Relaxed structures from a DFT study of a regular Al-O bond near the interface of Al2O3 on GaN(0001)

They can include metastable forms and reference structures, such as a clean host or a free molecule. Learned potentials proposed many of the starting structures, and made any amorphous part.

A reaction's end (Al52Ga75H6N75O79), relaxed in HSE06:
287
Lattice="11.4785 0 0 -0.4415 11.47 0 -0.3313 -0.3754 23.6772" pbc="T T T"
N 7.862 5.501 0.046
N 0.792 10.091 0.041
N 8.742 2.459 0.12
N 2.526 4.008 0.08
N 10.956 4.787 0.126
N 6.539 0.175 0.238
N 0.336 1.69 0.198
N 4.747 6.27 0.172
N 6.961 8.558 0.156
N 3.903 9.369 0.19
N 1.683 7.066 0.259
N 10.044 7.835 0.296
N 9.154 10.891 0.285
Ga 5.159 1.486 0.676
Ga 2.158 2.198 0.704
Ga 7.355 3.741 0.676
Ga 2.543 10.631 0.745
Ga 10.477 3.012 0.774
Ga 4.31 4.474 0.753
Ga 1.225 5.246 0.803
Ga 9.578 6.006 0.804
Ga 6.555 6.753 0.773
Ga 3.48 7.577 0.822
Ga 0.341 8.36 0.837
Ga 5.667 9.831 0.829
Ga 10.965 11.34 0.801
Ga 8.3 0.733 0.855
Ga 8.684 9.086 0.886
N 5.186 1.445 2.666
N 2.114 2.205 2.675
N 10.505 2.976 2.725
N 7.397 3.732 2.676
N 4.308 4.494 2.715
N 1.229 5.266 2.745
N 6.531 6.79 2.733
N 2.541 10.626 2.709
N 10.955 11.377 2.742
N 8.29 0.694 2.781
N 9.615 6.018 2.754
N 3.438 7.566 2.758
N 0.356 8.334 2.771
N 8.725 9.094 2.809
N 5.649 9.858 2.765
Ga 3.433 0.939 3.344
Ga 5.641 3.219 3.332
Ga 6.509 0.188 3.369
Ga 0.356 1.7 3.361
Ga 8.729 2.488 3.371
Ga 2.55 3.979 3.362
Ga 10.944 4.753 3.389
Ga 7.842 5.502 3.359
Ga 4.764 6.276 3.359
Ga 1.674 7.047 3.396
Ga 10.06 7.806 3.391
Ga 6.958 8.571 3.405
Ga 3.869 9.361 3.374
Ga 0.797 10.115 3.404
Ga 9.182 10.886 3.4
N 6.521 0.182 5.317
N 3.426 0.937 5.303
N 0.351 1.693 5.319
N 8.744 2.471 5.326
N 5.646 3.225 5.293
N 2.542 3.984 5.32
N 10.947 4.749 5.342
N 7.853 5.517 5.31
N 4.761 6.291 5.313
N 1.667 7.043 5.345
N 10.066 7.808 5.341
N 6.969 8.588 5.347
N 3.868 9.357 5.325
N 0.787 10.106 5.348
N 9.189 10.882 5.347
Ga 5.189 1.448 5.947
Ga 7.41 3.738 5.949
Ga 4.317 4.499 5.924
Ga 6.535 6.794 5.947
Ga -0.083 -0.083 5.995
Ga 8.293 0.682 5.959
Ga 2.107 2.202 5.975
Ga 10.513 2.963 5.979
Ga 1.228 5.261 5.99
Ga 9.614 6.024 5.965
Ga 3.435 7.568 5.954
Ga 0.348 8.322 5.99
Ga 8.749 9.092 5.973
Ga 5.637 9.869 5.958
Ga 2.547 10.63 5.976
N 8.299 0.669 7.911
N 5.179 1.449 7.893
N 2.1 2.201 7.935
N 10.525 2.951 7.94
N 7.42 3.74 7.897
N 4.316 4.508 7.867
N 9.612 6.02 7.914
N 6.548 6.811 7.89
N 3.431 7.573 7.905
N 0.352 8.313 7.945
N 8.769 9.091 7.921
N 5.635 9.879 7.904
N 2.537 10.629 7.925
N -0.068 -0.095 7.952
N 1.222 5.261 7.962
Ga 6.518 0.201 8.546
Ga 8.742 2.453 8.536
Ga 5.641 3.233 8.497
Ga 2.576 3.978 8.544
Ga 4.777 6.296 8.481
Ga 6.982 8.614 8.509
Ga 3.866 9.365 8.54
Ga 3.426 0.933 8.583
Ga 0.355 1.671 8.632
Ga 10.909 4.748 8.577
Ga 7.849 5.526 8.555
Ga 1.681 7.056 8.578
Ga 10.068 7.787 8.582
Ga 0.796 10.083 8.618
Ga 9.199 10.88 8.574
N 5.641 3.254 10.42
N 4.796 6.312 10.401
N 6.994 8.664 10.439
N 6.497 0.245 10.491
N 3.403 0.932 10.537
N 8.746 2.456 10.471
N 2.606 3.978 10.507
N 10.88 4.746 10.55
N 7.823 5.531 10.517
N 10.069 7.753 10.534
N 3.855 9.378 10.485
N 9.225 10.886 10.521
N 0.353 1.64 10.631
N 1.704 7.033 10.568
N 0.811 10.019 10.586
Ga 7.398 3.718 11.048
Ga 1.227 5.217 11.003
Ga 5.641 9.921 11.046
Ga 10.478 2.932 11.141
Ga 4.388 4.552 11.063
Ga 6.524 6.868 11.068
Ga 3.507 7.58 11.069
Ga 8.775 9.111 11.086
Ga 8.288 0.673 11.163
Ga 5.161 1.519 11.152
Ga 2.131 2.219 11.216
Ga 2.545 10.625 11.219
Ga 9.54 6.021 11.275
Ga 0.333 8.235 11.256
Ga -0.504 11.274 11.293
H 8.329 0.637 12.703
O 1.08 5.038 12.83
O 6.628 7.386 12.83
O 4.844 1.91 12.925
O 7.323 3.374 12.872
O 4.779 4.748 12.912
O 3.98 7.459 12.853
O 9.074 8.985 12.918
O 5.358 9.986 12.863
O 1.841 2.477 13.06
O 10.388 3.011 13.078
O 9.044 6.132 13.137
O -0.229 10.719 13.092
O 2.581 10.904 13.107
O 0.14 7.828 13.155
Al 5.609 3.287 13.737
Al 8.175 7.678 13.667
Al 0.494 3.605 13.791
H 2.554 8.402 13.783
Al 5.348 8.371 13.8
Al 8.721 2.908 13.886
Al 4.062 6.042 13.915
Al 0.834 6.383 13.938
Al 4.208 10.891 13.919
H 1.98 8.691 14.141
Al 10.558 9.233 14.062
Al 1.123 11.194 14.32
Al 2.806 2.432 14.569
O 2.448 6.154 14.739
O 8.633 1.339 14.752
O -0.296 5.24 14.825
Al 9.338 5.737 14.919
O 6.983 8.613 14.853
O 5.5 0.492 15.019
O 4.117 3.59 15.007
O 4.329 9.432 14.975
O 5.099 6.852 15.061
O 9.624 7.63 15.108
O 0.381 0.836 15.151
O 6.647 2.984 15.229
O 8.97 4.021 15.186
O 9.431 10.264 15.212
O 2.989 0.789 15.269
O 0.661 9.696 15.268
Al 10.122 0.52 15.371
O 1.328 3.18 15.373
Al 7.002 1.181 15.592
O 7.534 5.943 15.682
Al 7.96 9.644 15.94
Al 6.508 7.323 16.13
Al 7.46 4.224 16.296
Al 4.472 0.852 16.507
Al 2.437 6.498 16.482
O 7.239 11.095 16.548
Al 0.605 1.986 16.641
Al -0.146 5.069 16.625
Al 4.345 3.966 16.736
Al 4.081 9.166 16.654
O 10.311 1.449 16.848
O 2.584 8.235 16.803
O 0.762 6.508 16.862
Al 0.966 9.105 16.896
O 9.744 5.828 16.968
Al 9.608 7.609 17.023
O 7.965 8.286 17.09
O 6.135 1.438 17.207
O 3.809 2.381 17.309
O 5.92 4.519 17.382
O 3.233 5.229 17.413
O 5.323 8.053 17.352
O 10.761 8.892 17.448
O -0.016 3.566 17.519
O 3.965 10.756 17.459
O 8.503 3.826 17.779
Al 9.547 2.46 18.037
Al 7.135 0.363 18.071
O 1.479 1.395 18.121
O 1.544 9.852 18.48
Al 9.063 5.359 18.703
O 8.483 1.18 18.758
Al 3.316 2.337 19.003
O 9.689 7.216 19.01
Al 5.062 7.683 19.068
Al 10.263 9.305 19.126
Al 1.52 -0.016 19.206
Al 5.892 4.645 19.208
O 5.895 10.794 19.248
O -0.642 11.021 19.32
Al 0.305 3.467 19.387
O 2.134 3.684 19.357
Al 2.921 5.331 19.373
O 4.643 6.016 19.426
O 3.732 8.813 19.422
O 8.674 10.121 19.372
Al 4.076 10.653 19.355
O 10.547 2.201 19.509
O 10.703 4.96 19.466
O 1.661 6.649 19.456
O 3.382 0.608 19.598
Al 9.85 0.502 19.685
O 4.815 3.28 19.69
O 7.535 5.206 19.715
Al 1.929 8.45 19.659
Al -0.207 6.668 19.825
O 6.483 8.105 19.948
Al 7.101 9.694 19.875
O 0.103 8.503 20.09
O 1.574 -0.279 21.139
O 0.534 3.624 21.314
O 3.042 5.142 21.304
O 3.965 10.623 21.32
O 9.311 0.632 21.417
O 6.732 2.101 21.36
O 3.399 2.288 21.546
O 5.803 4.782 21.542
O 2.03 8.654 21.475
Al 5.241 2.951 21.571
O 8.96 3.861 21.594
O 10.776 6.321 21.565
O 7.233 9.762 21.643
Al 3.156 0.458 21.677
Al 7.601 5.134 21.659
O 8.014 6.925 21.733
O 10.021 9.264 21.749
O 4.821 7.648 21.75
Al 0.469 9.597 21.77
Al 8.345 2.139 21.911
Al 2.233 3.648 21.866
Al 10.606 4.521 21.917
Al 6.624 8.072 21.895
Al 4.473 5.901 21.987
Al 3.655 9.008 22.012
Al 9.622 7.528 22.148
Al 8.758 10.478 22.143
H 6.245 -0.231 22.897
H -0.017 1.295 22.857
H 1.348 6.718 22.918
N 3.091 0.516 23.653
N 5.257 2.869 23.657

A reaction's end (Al52Ga75H6N75O79), relaxed in HSE06:
287
Lattice="11.4785 0 0 -0.4415 11.47 0 -0.3313 -0.3754 23.6772" pbc="T T T"
N 7.87 5.503 0.043
N 0.795 10.099 0.047
N 8.747 2.459 0.111
N 2.528 4.007 0.093
N 10.96 4.792 0.126
N 6.545 0.18 0.234
N 0.342 1.693 0.196
N 4.757 6.27 0.161
N 6.973 8.562 0.15
N 3.915 9.375 0.191
N 1.691 7.068 0.252
N 10.057 7.837 0.284
N 9.16 10.892 0.282
Ga 5.167 1.489 0.681
Ga 2.162 2.197 0.712
Ga 7.365 3.742 0.672
Ga 4.317 4.477 0.748
Ga 2.551 10.633 0.745
Ga 8.306 0.736 0.849
Ga 10.48 3.013 0.766
Ga 1.229 5.25 0.801
Ga 9.585 6.011 0.798
Ga 6.562 6.757 0.764
Ga 3.491 7.58 0.809
Ga 0.35 8.364 0.831
Ga 5.679 9.835 0.824
Ga 10.968 11.346 0.801
Ga 8.694 9.086 0.879
N 5.191 1.447 2.669
N 2.117 2.205 2.678
N 10.508 2.975 2.717
N 7.403 3.731 2.673
N 4.314 4.493 2.709
N 1.234 5.267 2.741
N 9.619 6.02 2.747
N 6.537 6.792 2.723
N 3.445 7.568 2.747
N 2.546 10.629 2.708
N 10.958 11.381 2.741
N 8.293 0.697 2.776
N 0.36 8.337 2.765
N 8.73 9.095 2.802
N 5.656 9.862 2.759
Ga 3.438 0.941 3.345
Ga 5.647 3.22 3.331
Ga 7.846 5.502 3.349
Ga 4.77 6.276 3.346
Ga 6.515 0.19 3.367
Ga 0.359 1.704 3.36
Ga 8.734 2.488 3.368
Ga 2.556 3.979 3.354
Ga 10.947 4.751 3.376
Ga 1.681 7.049 3.383
Ga 10.065 7.807 3.381
Ga 6.961 8.572 3.395
Ga 3.876 9.364 3.36
Ga 0.802 10.12 3.397
Ga 9.184 10.889 3.392
N 6.524 0.184 5.317
N 3.429 0.94 5.304
N 0.354 1.696 5.318
N 8.748 2.47 5.326
N 5.648 3.224 5.292
N 2.548 3.979 5.31
N 10.947 4.743 5.325
N 7.852 5.514 5.298
N 4.767 6.286 5.297
N 1.672 7.042 5.329
N 10.065 7.808 5.331
N 6.966 8.589 5.337
N 3.873 9.363 5.309
N 0.791 10.113 5.34
N 9.189 10.886 5.339
Ga 5.191 1.448 5.949
Ga 7.412 3.737 5.943
Ga 4.318 4.499 5.92
Ga 9.616 6.016 5.942
Ga 6.536 6.793 5.935
Ga 3.446 7.571 5.924
Ga -0.084 -0.079 5.984
Ga 8.293 0.682 5.961
Ga 2.109 2.203 5.978
Ga 10.516 2.962 5.98
Ga 1.23 5.253 5.962
Ga 0.351 8.325 5.965
Ga 8.745 9.097 5.953
Ga 5.637 9.872 5.953
Ga 2.554 10.633 5.968
N -0.073 -0.088 7.941
N 8.296 0.668 7.917
N 5.179 1.449 7.898
N 2.099 2.201 7.944
N 10.528 2.947 7.947
N 7.419 3.736 7.891
N 4.311 4.509 7.866
N 1.22 5.245 7.922
N 9.613 6.003 7.886
N 6.548 6.808 7.878
N 3.45 7.579 7.863
N 0.354 8.316 7.916
N 8.757 9.1 7.899
N 5.63 9.882 7.902
N 2.544 10.635 7.918
Ga 8.742 2.453 8.534
Ga 5.639 3.236 8.493
Ga 2.568 3.983 8.548
Ga 7.85 5.524 8.539
Ga 4.773 6.3 8.472
Ga 1.702 7.039 8.497
Ga 10.053 7.781 8.513
Ga 6.974 8.611 8.493
Ga 3.862 9.359 8.536
Ga 6.514 0.199 8.556
Ga 3.427 0.938 8.591
Ga 0.356 1.666 8.644
Ga 10.919 4.749 8.57
Ga 0.798 10.095 8.581
Ga 9.201 10.879 8.568
N 5.639 3.258 10.415
N 4.787 6.319 10.393
N 1.741 7.009 10.433
N 10.036 7.744 10.444
N 6.979 8.654 10.427
N 6.49 0.237 10.51
N 8.746 2.454 10.473
N 2.589 3.993 10.517
N 7.821 5.528 10.5
N 3.844 9.367 10.486
N 0.813 10.037 10.546
N 9.229 10.875 10.527
N 3.398 0.944 10.553
N 10.892 4.749 10.551
N 0.351 1.622 10.663
Ga 7.397 3.721 11.038
Ga 1.229 5.259 11.029
Ga 6.511 6.855 11.047
Ga 0.352 8.214 11.042
Ga 8.766 9.086 11.024
Ga 10.48 2.934 11.137
Ga 4.38 4.559 11.056
Ga 3.485 7.563 11.083
Ga 5.628 9.905 11.052
Ga 8.289 0.668 11.159
Ga 5.158 1.532 11.168
Ga 2.124 2.241 11.235
Ga 9.54 6.024 11.247
Ga 2.544 10.627 11.209
Ga -0.5 11.236 11.322
H 0.275 7.652 12.51
H 8.352 0.637 12.701
O 6.546 7.347 12.819
O 4.849 1.975 12.927
O 7.331 3.403 12.872
O 4.768 4.772 12.892
O 1.066 5.183 12.88
O 3.802 7.412 12.906
O 9.027 8.911 12.873
O 5.315 9.909 12.869
O 1.823 2.606 13.073
O 10.376 3.057 13.071
O 9.034 6.131 13.113
O 2.573 10.909 13.107
O -0.214 10.606 13.167
Al 5.623 3.343 13.711
Al 8.079 7.634 13.665
Al 0.448 3.707 13.798
Al 5.24 8.288 13.805
Al 8.723 2.913 13.873
Al 4.181 10.799 13.924
Al 3.977 5.967 13.984
Al 10.352 9.228 14.044
Al 0.832 6.46 14.103
Al 1.638 -0.15 14.364
O 0.331 8.128 14.523
Al 2.769 2.603 14.596
O 8.607 1.342 14.745
O -0.355 5.274 14.842
H 1.001 8.842 14.835
Al 9.264 5.737 14.931
O 2.412 6.175 14.888
O 6.908 8.601 14.855
O 5.463 0.422 15.004
O 4.066 3.788 15.017
O 4.201 9.343 14.964
O 0.325 0.891 15.086
O 5.069 6.818 15.051
O 9.414 7.619 15.09
O 2.975 0.979 15.242
O 6.582 2.977 15.232
O 8.947 4.002 15.196
O 9.414 10.242 15.23
Al 10.085 0.517 15.371
O 1.249 3.261 15.407
Al 6.956 1.159 15.566
O 1.283 10.059 15.57
O 7.467 5.9 15.664
Al 7.908 9.608 15.946
Al 6.46 7.296 16.127
Al 7.436 4.194 16.315
Al 4.429 0.855 16.483
O 7.23 11.09 16.526
Al 0.574 1.948 16.636
Al -0.227 4.966 16.629
Al 2.359 6.434 16.642
Al 3.996 9.127 16.66
Al 4.367 3.999 16.768
O 10.299 1.337 16.888
O 9.687 5.825 16.947
Al 9.604 7.615 17.028
O 2.527 8.161 16.988
O 0.736 6.264 17.114
O 7.943 8.278 17.113
Al 1.068 9.269 17.063
O 6.105 1.412 17.181
O 3.816 2.407 17.296
O 5.283 8.037 17.347
O 5.938 4.522 17.422
O 10.827 8.897 17.409
O 3.917 10.743 17.438
O -0.152 3.464 17.534
O 3.277 5.217 17.51
O 8.499 3.796 17.782
Al 9.58 2.445 18.037
Al 7.126 0.363 18.056
O 1.472 1.375 18.101
O 1.615 9.905 18.64
Al 9.055 5.343 18.691
O 8.47 1.175 18.756
Al 3.322 2.352 18.99
O 9.716 7.237 18.974
Al 5.068 7.682 19.075
Al 10.273 9.279 19.119
Al 5.899 4.653 19.25
O 5.878 10.784 19.222
Al 1.512 0.03 19.273
O 8.677 10.107 19.348
Al 4.044 10.654 19.342
O -0.637 10.999 19.334
Al 0.284 3.446 19.412
O 2.109 3.663 19.361
Al 2.941 5.303 19.419
O 10.545 2.165 19.544
O 10.691 4.945 19.454
O 4.663 6.024 19.49
O 1.706 6.634 19.545
O 3.756 8.807 19.473
O 3.383 0.642 19.61
Al 9.836 0.474 19.674
O 4.797 3.295 19.698
O 7.553 5.211 19.72
Al 1.958 8.429 19.719
Al -0.176 6.648 19.785
O 6.498 8.101 19.94
Al 7.098 9.697 19.858
O 0.118 8.482 20.079
O 1.561 -0.231 21.18
O 0.533 3.622 21.326
O 3.062 5.111 21.326
O 3.96 10.642 21.322
O 9.3 0.618 21.41
O 6.73 2.101 21.355
O 5.824 4.775 21.536
O 10.78 6.313 21.541
O 2.029 8.681 21.514
O 3.41 2.293 21.577
Al 5.241 2.949 21.584
O 8.965 3.856 21.595
O 7.236 9.765 21.629
Al 3.165 0.473 21.698
Al 7.618 5.136 21.664
O 8.028 6.929 21.73
O 10.032 9.268 21.74
O 4.835 7.657 21.762
Al 0.469 9.621 21.781
Al 8.346 2.132 21.899
Al 2.232 3.637 21.885
Al 10.607 4.525 21.92
Al 6.637 8.075 21.887
Al 4.493 5.904 21.971
Al 3.671 9.023 22.012
Al 9.642 7.527 22.134
Al 8.76 10.474 22.141
H 6.249 -0.222 22.893
H -0.005 1.294 22.854
H 1.351 6.72 22.912
N 3.1 0.52 23.668
N 5.267 2.872 23.66
